Relaxed structures: Ta(110) on HfC(110) (rock salt structure)

The metal film is strained to fit the substrate, and the learned potential PET-MAD placed it. DFT then relaxed the substrate's upper half and the film's two nearest planes, with the rest of the film rigid.

The substrate's slab alone (15 C and 15 Hf atoms), relaxed in r2SCAN+rVV10:
30
Lattice="3.2741 4.6302 0 -6.5481 4.6302 0 0 0 26.8057" pbc="T T F"
C -3.274 2.315 5.5
C 0 2.315 5.5
C -3.274 6.945 5.5
Hf 0 0.001 5.58
Hf -3.274 4.631 5.58
Hf 0 4.631 5.58
C -4.911 4.631 7.022
C -1.637 4.631 7.022
C 1.637 4.631 7.022
Hf -1.637 2.316 7.056
Hf 1.637 2.316 7.056
Hf -1.637 6.946 7.056
Hf 0 0 8.716
C -3.274 2.315 8.716
C 0 2.315 8.716
Hf -3.274 4.63 8.716
Hf 0 4.63 8.716
C -3.274 6.945 8.716
Hf -1.637 2.316 10.376
Hf 1.637 2.316 10.376
C -4.911 4.631 10.41
C -1.637 4.631 10.41
C 1.637 4.631 10.41
Hf -1.637 6.946 10.376
Hf 0 0.001 11.852
C -3.274 2.315 11.931
C 0 2.315 11.931
Hf -3.274 4.631 11.852
Hf 0 4.631 11.852
C -3.274 6.945 11.931

The strained film alone (24 Ta atoms), relaxed in r2SCAN+rVV10:
24
Lattice="3.2741 4.6302 0 -6.5481 4.6302 0 0 0 26.8057" pbc="T T F"
Ta -1.155 1.558 14.235
Ta 0.482 3.873 14.235
Ta -2.247 4.644 14.235
Ta -4.975 5.416 14.235
Ta -0.61 6.96 14.235
Ta -3.338 7.731 14.235
Ta 1.028 2.329 16.491
Ta -1.701 3.1 16.491
Ta -4.429 3.872 16.491
Ta 2.665 4.644 16.491
Ta -0.064 5.415 16.491
Ta -2.792 6.187 16.491
Ta -1.154 1.556 18.809
Ta 0.483 3.871 18.809
Ta -2.245 4.643 18.809
Ta -4.973 5.415 18.809
Ta -0.608 6.958 18.809
Ta -3.336 7.73 18.809
Ta 1.029 2.328 21.139
Ta -1.699 3.1 21.139
Ta -4.428 3.871 21.139
Ta 2.666 4.643 21.139
Ta -0.062 5.415 21.139
Ta -2.791 6.187 21.139
